Relaxed structures: Fm-3m Pt(111) on R-3c Ga2O3(0001)

3 cells of Pt(111) on 1 of Ga2O3(0001), with [11-2] along [1-210]; the film is strained by +3.4% and +3.4% in the plane and −4.0% along its normal. The learned potential PET-MAD placed the film on the substrate, for up to three pairs of terminations. DFT then relaxed up to 6 Å on each side of the interface, with the rest of the substrate held and the rest of the film rigid, and the same atoms of each slab alone.

The interface (Ga16O24Pt18), relaxed in r2SCAN+rVV10:
58
Lattice="4.9855 0 0 -2.4927 4.3175 0 0 0 43.2" pbc="T T F"
Ga 0 2.878 7.047
O 1.554 0.06 7.181
O 4.155 1.317 7.182
O 1.766 2.94 7.18
Ga 2.492 1.438 8.07
Ga 4.985 0 8.424
O 3.268 0.106 9.42
O 0.952 1.434 9.421
O 3.258 2.776 9.42
Ga -0.001 2.879 10.277
Ga 2.493 1.44 10.84
O -0.756 1.568 11.671
O 1.513 2.878 11.671
O -0.756 4.188 11.671
Ga 0 0 12.495
Ga 0 2.878 13.084
O 3.473 0 13.908
O 0.756 1.31 13.908
O -1.736 3.008 13.908
Ga 2.493 1.439 14.732
Ga 0 0 15.32
O 1.736 0.129 16.145
O 4.005 1.439 16.145
O 1.736 2.749 16.145
Ga 0 2.878 16.969
Ga 2.493 1.439 17.557
O 0.753 1.566 18.373
O -1.511 2.882 18.372
O 0.756 4.186 18.375
Ga 2.492 4.316 19.177
Ga -0.001 2.877 19.793
O 1.535 0.017 20.608
O 4.2 1.321 20.609
O 1.738 2.976 20.61
Ga 2.491 1.437 21.585
Ga 2.492 4.316 21.925
O 3.319 0.105 22.82
O 0.924 1.387 22.827
O 3.229 2.821 22.828
Ga -0.002 2.877 23.371
Pt 3.346 0.048 25.312
Pt 0.872 1.364 25.306
Pt 3.236 2.873 25.306
Pt 0.004 0.012 27.543
Pt 0.004 2.889 27.483
Pt 2.497 1.451 27.551
Pt 1.676 0.004 29.666
Pt -0.815 1.467 29.668
Pt 1.655 2.899 29.666
Pt 3.327 0.01 31.813
Pt 0.835 1.45 31.813
Pt -1.658 2.889 31.813
Pt 0.005 0.013 33.968
Pt 2.498 1.452 33.968
Pt 0.005 2.891 33.968
Pt 1.667 0.015 36.16
Pt -0.826 1.455 36.16
Pt 1.667 2.894 36.16

The strained slab of Fm-3m Pt(111) alone (Pt18), relaxed in r2SCAN+rVV10:
18
Lattice="4.9855 0 0 -2.4927 4.3175 0 0 0 24" pbc="T T F"
Pt 0.815 1.419 6.604
Pt 3.307 2.857 6.604
Pt 0.815 4.297 6.604
Pt 2.48 1.425 8.796
Pt -0.013 2.865 8.796
Pt 2.48 4.304 8.795
Pt 4.148 1.435 10.939
Pt 1.655 2.875 10.938
Pt -0.838 4.314 10.939
Pt 0.824 1.436 13.08
Pt 3.317 2.875 13.08
Pt 0.824 4.314 13.08
Pt 2.487 1.438 15.236
Pt -0.006 2.877 15.236
Pt 2.487 4.316 15.236
Pt 1.656 0.001 17.427
Pt 4.149 1.441 17.427
Pt 1.656 2.88 17.427
